Relaxed structures from a DFT study of C on Si's site near the interface of SiO2 on 4H-SiC(1-100)

They can include metastable forms and reference structures, such as a clean host or a free molecule. Learned potentials proposed many of the starting structures, and made any amorphous part.

A periodic cell (C81H4O69Si111, charge -2), relaxed in r2SCAN:
265
Lattice="12.3112 0 0 0 10.0772 0 -0.1149 0.7693 25.09" pbc="T T T"
Si 7.624 5.171 0.19
Si 4.529 5.287 0.183
C 7.762 7.078 0.199
C 1.487 7.192 0.234
C 4.606 7.202 0.151
H 3.036 10.043 0.175
Si 1.477 5.3 0.321
Si 10.743 5.151 0.36
C 10.742 7.044 0.372
Si 6.094 2.702 1.148
Si 3.027 2.792 1.136
C 9.147 4.55 1.135
C 6.075 4.586 1.053
Si 3.055 7.774 1.135
Si 6.163 7.781 1.06
Si 9.181 2.706 1.237
Si 12.292 2.659 1.166
C 12.295 4.545 1.174
C 3.034 4.687 1.187
Si 9.211 7.767 1.202
Si 12.277 7.769 1.189
C 3.042 9.642 1.198
C 12.231 9.648 1.194
C 6.166 9.665 1.163
C 9.189 9.663 1.183
Si 1.498 0.207 2.049
Si 4.59 0.215 2.034
C 1.526 2.099 2.032
C 4.551 2.114 2.011
Si 7.661 0.2 2.103
Si 10.72 0.196 2.106
C 7.63 2.097 2.075
C 10.739 2.09 2.075
Si 6.104 5.228 2.892
Si 9.169 5.222 2.932
C 6.146 7.128 2.851
C 9.2 7.119 2.946
C 12.277 7.113 2.939
C 3.05 7.151 2.915
Si 12.275 5.211 2.958
Si 3.042 5.261 2.961
Si 1.512 2.723 3.828
Si 4.567 2.728 3.816
Si 7.643 2.717 3.848
Si 10.735 2.714 3.847
C 1.501 4.611 3.836
C 4.582 4.616 3.815
C 7.634 4.605 3.816
C 10.716 4.602 3.819
Si 7.657 7.745 3.824
Si 10.739 7.742 3.845
Si 1.505 7.76 3.827
Si 4.599 7.764 3.793
C 1.496 9.649 3.819
C 4.592 9.655 3.805
C 7.662 9.635 3.851
C 10.729 9.631 3.855
Si 3.044 0.208 4.708
Si 6.118 0.201 4.726
Si 12.275 0.197 4.729
C 3.041 2.1 4.706
C 6.106 2.096 4.705
C 9.193 2.09 4.726
C 12.277 2.093 4.708
Si 9.196 0.192 4.75
Si 1.503 5.238 5.627
Si 4.564 5.239 5.62
Si 7.636 5.236 5.621
Si 10.718 5.233 5.612
C 1.495 7.137 5.591
C 4.591 7.139 5.568
C 7.657 7.128 5.591
C 10.731 7.125 5.608
Si 3.038 2.747 6.495
Si 6.114 2.725 6.493
Si 9.194 2.715 6.516
Si 12.27 2.721 6.492
C 3.028 4.625 6.503
C 6.1 4.609 6.506
C 9.185 4.604 6.5
C 12.252 4.607 6.484
Si 9.194 7.748 6.508
Si 3.042 7.764 6.469
Si 6.122 7.753 6.49
Si 12.27 7.751 6.505
C 6.122 9.645 6.487
C 9.201 9.638 6.511
C 12.272 9.64 6.493
C 3.042 9.656 6.47
C 1.49 2.091 7.351
C 4.583 2.111 7.354
C 7.653 2.088 7.374
C 10.744 2.094 7.395
Si 1.501 10.28 7.374
Si 4.582 10.287 7.372
Si 7.658 10.271 7.397
Si 10.743 10.273 7.405
C 6.134 7.125 8.245
C 3.033 7.159 8.222
Si 6.098 5.23 8.318
Si 9.182 5.227 8.308
Si 12.248 5.226 8.277
C 9.196 7.123 8.276
C 12.26 7.124 8.276
Si 3.044 5.284 8.399
Si 1.482 2.712 9.126
Si 4.609 2.752 9.133
C 1.45 4.581 9.122
Si 4.584 7.736 9.115
Si 1.506 7.759 9.142
C 1.493 9.646 9.144
C 4.593 9.625 9.121
Si 7.647 2.712 9.166
Si 10.746 2.717 9.197
C 4.566 4.639 9.223
C 7.648 4.595 9.162
C 10.722 4.606 9.206
Si 7.656 7.736 9.179
Si 10.723 7.745 9.19
C 7.668 9.628 9.159
C 10.751 9.635 9.175
C 3.052 2.055 9.902
C 6.112 2.076 10.025
C 9.199 2.062 10.02
Si 3.06 10.244 9.999
Si 6.117 10.256 10.037
C -0.016 2.099 10.105
Si -0.028 10.278 10.081
Si 9.207 10.261 10.057
C 3.965 5.46 10.451
C 4.521 6.912 10.798
Si 1.523 5.253 10.867
C 1.487 7.139 10.911
C 7.677 7.094 10.942
Si 7.631 5.181 10.968
Si 10.747 5.242 11.023
C 10.711 7.141 10.99
Si 3.102 2.76 11.576
C 3.144 4.667 11.566
Si 3.096 7.691 11.708
Si 9.22 2.656 11.799
Si 6.109 2.763 11.796
C 9.21 4.533 11.802
Si 6.105 7.597 11.83
Si -0.033 7.765 11.801
C 3.076 9.564 11.766
C 6.105 9.558 11.768
C 9.224 9.654 11.842
Si 0.006 2.769 11.921
C -0.015 4.653 11.903
Si 9.162 7.78 11.864
C -0.014 9.631 11.875
C 6.396 4.516 12.088
C 1.656 2.092 12.618
C 4.536 2.071 12.586
Si 4.594 10.257 12.637
C 7.641 2.025 12.671
C 10.763 2.07 12.711
Si 1.587 10.246 12.65
Si 7.631 10.25 12.674
Si 10.765 10.283 12.777
O 8.937 4.804 13.242
O 3.354 6.971 13.184
Si 3.141 5.354 13.304
O -0.04 7.105 13.308
O 6.364 7.396 13.49
O 8.968 7.494 13.498
Si 7.362 4.33 13.6
Si 0.171 5.5 13.563
H 10.665 2.464 13.731
O 2.14 2.519 13.95
O 7.474 2.7 13.978
O 1.687 5.243 14.041
H 4.588 9.803 14.047
Si 3.789 2.779 14.092
O 7.598 9.631 14.195
O 1.721 9.739 14.195
O 4.061 4.401 14.275
Si 7.643 8.004 14.323
O 10.835 9.816 14.36
O 11.528 5.088 14.812
O 6.907 5.02 14.991
O 4.201 2.085 15.478
Si 1.785 8.997 15.617
O 2.815 7.736 15.709
O 7.689 7.75 15.94
Si 11.217 9.402 15.872
O 0.267 8.512 15.951
Si 11.361 4.672 16.348
O 11.06 3.081 16.445
Si 6.168 5.138 16.402
O 5.107 6.382 16.384
O 9.992 8.67 16.602
O 2.31 10.089 16.716
O 11.55 0.597 16.806
Si 4.025 7.502 16.772
Si 4.212 2.836 16.898
O 5.504 3.772 16.971
O 10.085 5.405 17.019
O 2.97 3.862 17.101
O 4.657 9.005 17.062
O 0.439 4.924 17.197
Si 8.544 8.325 17.221
Si 11.729 2.021 17.462
O 7.343 5.314 17.474
O 0.964 2.412 17.733
Si 3.618 10.135 17.675
Si 1.551 3.921 17.845
O 4.193 1.559 17.915
Si 8.819 5.53 18.026
O 7.8 9.61 17.953
O 3.305 7.074 18.177
O 8.771 7.145 18.355
O 11.055 2.135 18.927
O 3.211 9.572 19.149
O 8.979 4.356 19.167
O 1.843 4.323 19.387
Si 3.36 7.994 19.51
Si 8.037 10.194 19.479
O 9.614 9.798 19.615
O 7.911 1.782 19.766
O 4.833 7.763 20.132
Si 8.593 3.241 20.31
O 11.713 8.152 20.329
O 2.105 7.588 20.428
Si 11.302 2.149 20.526
O 7.03 9.312 20.462
Si 10.694 9.369 20.731
Si 1.223 4.335 20.874
O 0.213 3.079 21.017
O 11.569 10.707 21.037
O 9.922 2.759 21.11
O 0.406 5.735 21.058
Si 0.636 7.343 21.05
Si 6.118 8.067 21.059
O 6.941 6.674 21.241
O 7.807 4.178 21.425
O 9.696 8.972 21.931
O 2.446 4.144 21.954
Si 7.814 5.645 22.159
O 9.252 6.43 22.338
O 5.486 8.352 22.515
O 0.642 7.91 22.55
Si 9.385 7.895 23.064
O 2.937 8.982 23.113
Si 2.743 4.516 23.503
Si 1.406 8.8 23.646
Si 4.476 8.935 23.614
O 7.324 5.469 23.708
O 0.759 10.311 23.683
O 4.971 10.501 23.734
O 4.094 5.429 23.755
O 7.643 0.908 23.861
O 10.488 0.878 23.891
O 1.456 5.43 23.905
O 8.005 8.244 23.89
H 10.676 5.505 24.039
O 10.661 8.128 24.041
Si 11.977 1.045 24.572
Si 6.169 1.126 24.565
Si 9.066 1.215 24.611
O 2.858 3.268 24.572
O -0.099 2.664 24.768
O 5.957 2.736 24.751
O 9.074 2.837 24.819

A periodic cell (C81H4O69Si111, charge -1, net moment 1 μB), relaxed in r2SCAN:
265
Lattice="12.3112 0 0 0 10.0772 0 -0.1149 0.7693 25.09" pbc="T T T"
C 4.605 7.201 0.15
Si 7.622 5.172 0.186
Si 4.528 5.287 0.178
C 7.761 7.078 0.198
C 1.486 7.19 0.233
H 3.035 10.042 0.173
Si 1.476 5.299 0.316
Si 10.742 5.151 0.358
C 10.74 7.043 0.372
Si 6.093 2.701 1.144
Si 3.026 2.792 1.131
C 9.145 4.55 1.137
C 6.074 4.586 1.054
Si 3.054 7.773 1.128
Si 6.162 7.781 1.054
Si 9.179 2.705 1.234
Si 12.29 2.659 1.163
C 12.295 4.545 1.175
C 3.032 4.686 1.186
Si 9.209 7.767 1.199
Si 12.277 7.769 1.184
C 3.041 9.642 1.196
C 12.23 9.647 1.193
C 6.165 9.665 1.161
C 9.187 9.662 1.181
Si 1.496 0.205 2.043
Si 4.59 0.214 2.027
C 1.525 2.097 2.032
C 4.549 2.113 2.01
Si 7.66 0.2 2.098
Si 10.718 0.195 2.101
C 7.628 2.097 2.076
C 10.738 2.09 2.075
Si 6.105 5.228 2.884
Si 9.167 5.222 2.928
C 6.144 7.128 2.851
C 9.198 7.119 2.947
C 12.276 7.112 2.94
C 3.048 7.151 2.914
Si 12.272 5.211 2.952
Si 3.04 5.262 2.953
Si 1.508 2.718 3.821
Si 4.567 2.724 3.809
Si 7.642 2.717 3.844
Si 10.732 2.713 3.842
C 1.501 4.607 3.834
C 4.581 4.614 3.811
C 7.631 4.606 3.819
C 10.714 4.601 3.82
Si 7.656 7.746 3.819
Si 10.737 7.742 3.841
Si 1.504 7.76 3.821
Si 4.598 7.765 3.786
C 1.494 9.648 3.819
C 4.591 9.654 3.805
C 7.66 9.635 3.851
C 10.727 9.631 3.855
Si 3.043 0.2 4.701
Si 6.117 0.201 4.721
Si 9.194 0.191 4.746
Si 12.272 0.195 4.724
C 3.04 2.095 4.703
C 6.104 2.096 4.707
C 9.191 2.09 4.726
C 12.274 2.092 4.708
Si 1.488 5.239 5.609
Si 4.578 5.241 5.599
Si 7.636 5.237 5.618
Si 10.714 5.234 5.607
C 1.496 7.135 5.593
C 4.589 7.138 5.569
C 7.655 7.129 5.592
C 10.729 7.125 5.609
Si 3.035 2.722 6.483
Si 6.114 2.722 6.489
Si 9.193 2.714 6.511
Si 12.264 2.717 6.486
C 3.032 4.608 6.477
C 6.093 4.609 6.513
C 9.182 4.604 6.502
C 12.251 4.606 6.486
Si 9.192 7.75 6.505
Si 3.042 7.763 6.468
Si 6.123 7.758 6.483
Si 12.266 7.752 6.5
C 6.119 9.648 6.488
C 9.199 9.639 6.511
C 12.27 9.64 6.493
C 3.041 9.653 6.474
C 1.486 2.091 7.352
C 4.58 2.115 7.361
C 7.651 2.089 7.375
C 10.741 2.094 7.396
Si 1.496 10.276 7.372
Si 4.581 10.282 7.374
Si 7.658 10.272 7.394
Si 10.74 10.273 7.403
C 3.031 7.136 8.231
C 6.136 7.132 8.244
Si 3.015 5.248 8.26
Si 6.095 5.248 8.314
Si 9.177 5.23 8.303
Si 12.238 5.231 8.274
C 9.194 7.125 8.277
C 12.257 7.125 8.277
Si 1.48 2.709 9.126
Si 4.593 2.753 9.139
C 1.465 4.597 9.121
Si 4.591 7.723 9.117
Si 1.498 7.757 9.139
C 1.493 9.643 9.144
C 4.588 9.614 9.127
Si 7.646 2.713 9.162
Si 10.741 2.715 9.194
C 7.634 4.596 9.161
C 10.718 4.606 9.207
Si 7.659 7.743 9.179
Si 10.72 7.748 9.19
C 7.666 9.634 9.16
C 10.749 9.637 9.175
C 4.521 4.689 9.258
C 3.046 2.054 9.904
C 6.103 2.088 10.019
C 9.195 2.066 10.023
Si 3.057 10.239 10
Si 6.114 10.26 10.033
C -0.016 2.102 10.102
Si -0.03 10.277 10.081
Si 9.207 10.264 10.059
C 4.203 5.389 10.62
C 4.556 6.912 10.825
Si 1.491 5.249 10.883
C 1.496 7.136 10.91
C 7.679 7.1 10.943
Si 7.636 5.185 10.966
Si 10.745 5.245 11.022
C 10.715 7.142 10.992
Si 3.104 2.755 11.579
C 3.166 4.694 11.562
Si 3.101 7.691 11.72
Si 9.223 2.658 11.802
Si 6.114 2.758 11.797
C 9.212 4.536 11.806
Si 6.126 7.63 11.838
Si -0.031 7.768 11.802
C 3.081 9.562 11.765
C 6.108 9.572 11.768
C 9.227 9.658 11.843
Si 0.006 2.76 11.922
C -0.008 4.648 11.906
Si 9.166 7.785 11.871
C -0.01 9.632 11.875
C 6.398 4.514 12.079
C 1.66 2.095 12.617
C 4.536 2.079 12.587
Si 4.596 10.262 12.642
C 7.643 2.029 12.672
C 10.765 2.07 12.713
Si 1.59 10.243 12.657
Si 7.639 10.255 12.681
Si 10.768 10.282 12.784
O 8.928 4.812 13.24
O 3.354 6.979 13.194
Si 3.137 5.367 13.328
O -0.037 7.103 13.306
O 6.366 7.408 13.487
O 8.967 7.497 13.501
Si 7.355 4.338 13.607
Si 0.165 5.503 13.578
H 10.671 2.464 13.734
O 2.143 2.531 13.944
O 7.465 2.706 13.974
O 1.684 5.245 14.044
Si 3.792 2.777 14.102
H 4.591 9.811 14.05
O 7.6 9.635 14.196
O 1.73 9.74 14.197
O 4.066 4.402 14.263
Si 7.647 8.009 14.335
O 10.837 9.813 14.359
O 11.518 5.081 14.809
O 6.892 5.031 14.986
O 4.206 2.086 15.481
Si 1.787 8.999 15.626
O 2.817 7.738 15.71
O 7.687 7.752 15.944
O 0.268 8.511 15.943
Si 11.217 9.4 15.877
O 11.058 3.078 16.444
Si 11.358 4.669 16.355
Si 6.166 5.144 16.41
O 5.103 6.384 16.382
O 9.988 8.668 16.596
O 2.311 10.093 16.72
O 11.553 0.597 16.803
Si 4.024 7.505 16.781
Si 4.213 2.836 16.908
O 5.505 3.772 16.967
O 10.085 5.407 17.02
O 2.97 3.861 17.093
O 4.655 9.008 17.064
O 0.443 4.925 17.186
Si 8.544 8.327 17.231
Si 11.728 2.02 17.465
O 7.348 5.317 17.469
O 0.965 2.413 17.728
Si 3.618 10.135 17.686
Si 1.552 3.922 17.844
O 4.193 1.56 17.92
Si 8.821 5.53 18.032
O 7.799 9.612 17.953
O 3.302 7.075 18.181
O 8.772 7.145 18.359
O 11.055 2.132 18.927
O 8.979 4.355 19.168
O 3.209 9.57 19.155
O 1.843 4.325 19.383
Si 3.358 7.992 19.518
Si 8.037 10.195 19.482
O 9.613 9.795 19.613
O 7.912 1.782 19.768
O 4.832 7.761 20.135
Si 8.594 3.239 20.314
O 11.71 8.148 20.329
O 2.103 7.586 20.433
Si 11.303 2.146 20.528
O 7.029 9.312 20.462
Si 10.693 9.367 20.731
Si 1.223 4.333 20.871
O 0.217 3.074 21.014
O 11.569 10.704 21.038
O 9.925 2.759 21.112
O 0.405 5.731 21.058
Si 0.632 7.338 21.05
Si 6.119 8.066 21.058
O 6.944 6.674 21.241
O 7.808 4.177 21.427
O 9.694 8.972 21.932
O 2.447 4.142 21.95
Si 7.814 5.643 22.158
O 9.252 6.427 22.346
O 5.49 8.35 22.517
O 0.637 7.905 22.553
Si 9.384 7.895 23.063
O 2.935 8.977 23.112
Si 2.743 4.512 23.497
Si 1.404 8.798 23.64
Si 4.475 8.934 23.609
O 7.321 5.468 23.709
O 0.759 10.309 23.683
O 4.965 10.501 23.735
O 4.093 5.426 23.755
O 7.641 0.908 23.86
O 10.486 0.878 23.891
O 1.455 5.425 23.905
O 8.004 8.247 23.894
H 10.677 5.499 24.038
O 10.659 8.129 24.043
Si 11.976 1.044 24.567
Si 6.167 1.126 24.56
Si 9.063 1.215 24.606
O 2.858 3.266 24.572
O -0.099 2.664 24.768
O 5.954 2.736 24.751
O 9.071 2.837 24.82

A periodic cell (C81H4O69Si111, charge +1, net moment 1 μB), relaxed in r2SCAN:
265
Lattice="12.3112 0 0 0 10.0772 0 -0.1149 0.7693 25.09" pbc="T T T"
C 4.606 7.203 0.148
Si 7.623 5.175 0.181
Si 4.529 5.29 0.173
C 7.761 7.08 0.196
C 1.488 7.192 0.231
H 3.035 10.044 0.171
Si 1.479 5.301 0.311
Si 10.745 5.153 0.354
C 10.741 7.045 0.369
Si 6.162 7.785 1.044
Si 6.095 2.705 1.14
Si 3.028 2.795 1.127
C 6.075 4.589 1.057
C 9.147 4.553 1.138
Si 3.055 7.775 1.118
Si 9.181 2.709 1.23
Si 12.293 2.661 1.159
C 12.299 4.547 1.179
C 3.035 4.688 1.189
Si 9.211 7.77 1.19
Si 12.279 7.771 1.175
C 3.042 9.644 1.195
C 12.232 9.649 1.192
C 6.166 9.668 1.159
C 9.189 9.666 1.179
Si 1.496 0.207 2.035
Si 4.592 0.217 2.017
C 1.527 2.1 2.035
C 4.551 2.116 2.013
Si 7.661 0.203 2.087
Si 10.719 0.197 2.091
C 7.629 2.099 2.077
C 10.739 2.092 2.076
Si 6.107 5.232 2.876
Si 9.171 5.225 2.921
Si 12.275 5.214 2.947
Si 3.044 5.266 2.947
C 6.145 7.131 2.85
C 9.201 7.121 2.947
C 12.279 7.114 2.94
C 3.05 7.154 2.914
Si 1.509 2.719 3.816
Si 4.569 2.726 3.802
Si 7.644 2.72 3.836
Si 10.734 2.715 3.835
C 1.508 4.609 3.844
C 4.584 4.617 3.817
C 7.632 4.608 3.821
C 10.718 4.603 3.823
Si 7.659 7.75 3.805
Si 10.739 7.745 3.83
Si 1.506 7.762 3.81
Si 4.6 7.769 3.772
C 1.496 9.65 3.82
C 7.662 9.638 3.85
C 4.592 9.657 3.804
C 10.728 9.633 3.854
Si 3.044 0.202 4.69
Si 6.119 0.206 4.707
Si 9.196 0.194 4.733
Si 12.273 0.196 4.714
C 3.043 2.097 4.708
C 6.105 2.101 4.711
C 9.192 2.092 4.728
C 12.276 2.093 4.711
Si 1.489 5.243 5.607
Si 4.586 5.247 5.588
Si 7.642 5.241 5.606
Si 10.718 5.237 5.597
C 1.498 7.136 5.598
C 4.591 7.142 5.569
C 7.658 7.132 5.59
C 10.732 7.127 5.61
Si 3.036 2.714 6.476
Si 6.117 2.722 6.48
Si 9.196 2.715 6.5
Si 12.264 2.716 6.477
C 3.048 4.606 6.497
C 6.095 4.611 6.522
C 9.185 4.606 6.503
C 12.255 4.606 6.494
Si 3.044 7.767 6.453
Si 6.128 7.766 6.46
Si 9.195 7.754 6.491
Si 12.266 7.755 6.492
C 9.201 9.642 6.51
C 12.27 9.641 6.494
C 3.041 9.654 6.476
C 6.121 9.653 6.486
C 1.486 2.091 7.355
C 4.582 2.116 7.369
C 7.652 2.093 7.378
C 10.742 2.096 7.4
Si 1.494 10.275 7.362
Si 4.582 10.277 7.361
Si 7.662 10.276 7.379
Si 10.741 10.274 7.394
Si 2.985 5.262 8.245
C 3.03 7.136 8.235
C 6.143 7.141 8.236
Si 9.185 5.234 8.283
Si 12.232 5.234 8.267
Si 6.109 5.269 8.294
C 9.195 7.127 8.277
C 12.257 7.125 8.282
Si 1.471 2.697 9.117
Si 4.575 2.728 9.135
C 1.47 4.594 9.135
Si 4.603 7.719 9.092
Si 1.491 7.764 9.134
C 1.489 9.642 9.146
C 4.585 9.605 9.128
Si 7.653 2.708 9.15
Si 10.742 2.713 9.185
C 7.633 4.599 9.164
C 10.715 4.606 9.214
Si 7.664 7.756 9.157
Si 10.719 7.752 9.186
C 7.667 9.639 9.159
C 10.748 9.639 9.178
C 4.542 4.698 9.322
C 3.038 2.042 9.904
C 6.1 2.087 10.016
C 9.193 2.069 10.028
Si 3.049 10.226 9.993
Si 6.112 10.252 10.012
C -0.019 2.102 10.106
Si -0.033 10.276 10.081
Si 9.21 10.264 10.054
C 4.212 5.373 10.631
C 4.551 6.881 10.82
Si 7.675 5.233 10.924
Si 1.464 5.265 10.873
C 1.494 7.136 10.915
C 7.665 7.116 10.941
Si 10.746 5.25 11.015
C 10.706 7.142 10.998
Si 3.092 2.732 11.569
C 3.225 4.708 11.555
Si 3.087 7.696 11.737
Si 9.236 2.648 11.8
Si 6.089 2.675 11.791
C 9.197 4.529 11.831
Si 6.137 7.682 11.841
Si -0.041 7.772 11.815
C 3.081 9.558 11.763
C 6.099 9.589 11.761
C 9.225 9.664 11.845
Si 0.005 2.752 11.92
C 0 4.645 11.915
Si 9.169 7.795 11.884
C -0.012 9.633 11.878
C 6.491 4.441 12.088
C 1.661 2.097 12.621
C 4.522 2.08 12.593
C 7.651 2.042 12.681
C 10.766 2.074 12.719
Si 1.583 10.235 12.672
Si 7.642 10.247 12.678
Si 4.582 10.254 12.653
Si 10.77 10.281 12.798
O 3.366 6.998 13.206
O 8.942 4.81 13.263
O -0.041 7.101 13.311
Si 3.126 5.399 13.35
O 6.356 7.395 13.467
O 8.945 7.491 13.501
Si 0.152 5.505 13.601
H 10.68 2.465 13.743
Si 7.417 4.308 13.703
O 2.142 2.55 13.939
O 7.487 2.678 13.997
O 1.682 5.247 14.041
Si 3.784 2.784 14.119
H 4.595 9.816 14.062
O 4.094 4.413 14.204
O 7.573 9.633 14.186
O 1.744 9.737 14.201
Si 7.634 8.007 14.353
O 10.828 9.811 14.36
O 11.507 5.064 14.81
O 6.862 5.031 15.003
O 4.223 2.107 15.483
Si 1.781 8.997 15.645
O 2.809 7.734 15.711
O 7.668 7.751 15.949
O 0.258 8.508 15.928
Si 11.207 9.397 15.89
O 11.047 3.069 16.442
Si 11.346 4.659 16.371
O 5.09 6.388 16.375
Si 6.149 5.155 16.456
O 9.969 8.657 16.574
O 2.304 10.096 16.723
O 11.544 0.595 16.801
Si 4.012 7.509 16.799
Si 4.202 2.84 16.932
O 5.495 3.777 16.984
O 10.068 5.404 17.008
O 2.955 3.863 17.072
O 4.644 9.012 17.061
O 0.436 4.924 17.179
Si 8.537 8.328 17.248
Si 11.721 2.016 17.474
O 7.35 5.325 17.477
O 0.96 2.411 17.712
Si 3.606 10.131 17.704
Si 1.543 3.92 17.848
O 4.179 1.558 17.924
O 7.794 9.614 17.952
Si 8.826 5.528 18.052
O 3.294 7.073 18.189
O 8.774 7.145 18.363
O 11.054 2.132 18.932
O 8.983 4.35 19.172
O 3.198 9.562 19.164
O 1.843 4.319 19.38
Si 3.353 7.984 19.537
Si 8.038 10.195 19.489
O 9.614 9.785 19.603
O 7.916 1.78 19.769
O 4.834 7.758 20.133
Si 8.596 3.233 20.325
O 11.705 8.136 20.327
O 2.099 7.574 20.443
Si 11.305 2.139 20.536
O 7.029 9.308 20.459
Si 10.692 9.358 20.727
Si 1.223 4.326 20.874
O 0.224 3.063 21.013
O 11.569 10.694 21.035
O 9.928 2.753 21.119
O 0.4 5.72 21.058
Si 0.624 7.328 21.054
Si 6.122 8.062 21.059
O 6.947 6.671 21.239
O 7.809 4.174 21.43
O 2.451 4.139 21.948
O 9.689 8.973 21.929
Si 7.814 5.641 22.159
O 9.251 6.424 22.354
O 5.493 8.349 22.517
O 0.628 7.898 22.556
Si 9.382 7.896 23.06
O 2.935 8.972 23.107
Si 2.747 4.509 23.493
Si 1.402 8.797 23.631
Si 4.474 8.936 23.6
O 7.316 5.466 23.711
O 0.763 10.31 23.682
O 4.962 10.503 23.735
O 4.095 5.423 23.758
O 7.641 0.911 23.857
O 10.489 0.881 23.888
O 1.459 5.421 23.908
O 8.005 8.253 23.896
H 10.684 5.493 24.038
O 10.658 8.133 24.042
Si 11.979 1.046 24.559
Si 6.166 1.13 24.55
Si 9.064 1.218 24.596
O 2.861 3.265 24.575
O -0.095 2.666 24.77
O 5.954 2.739 24.752
O 9.072 2.84 24.819
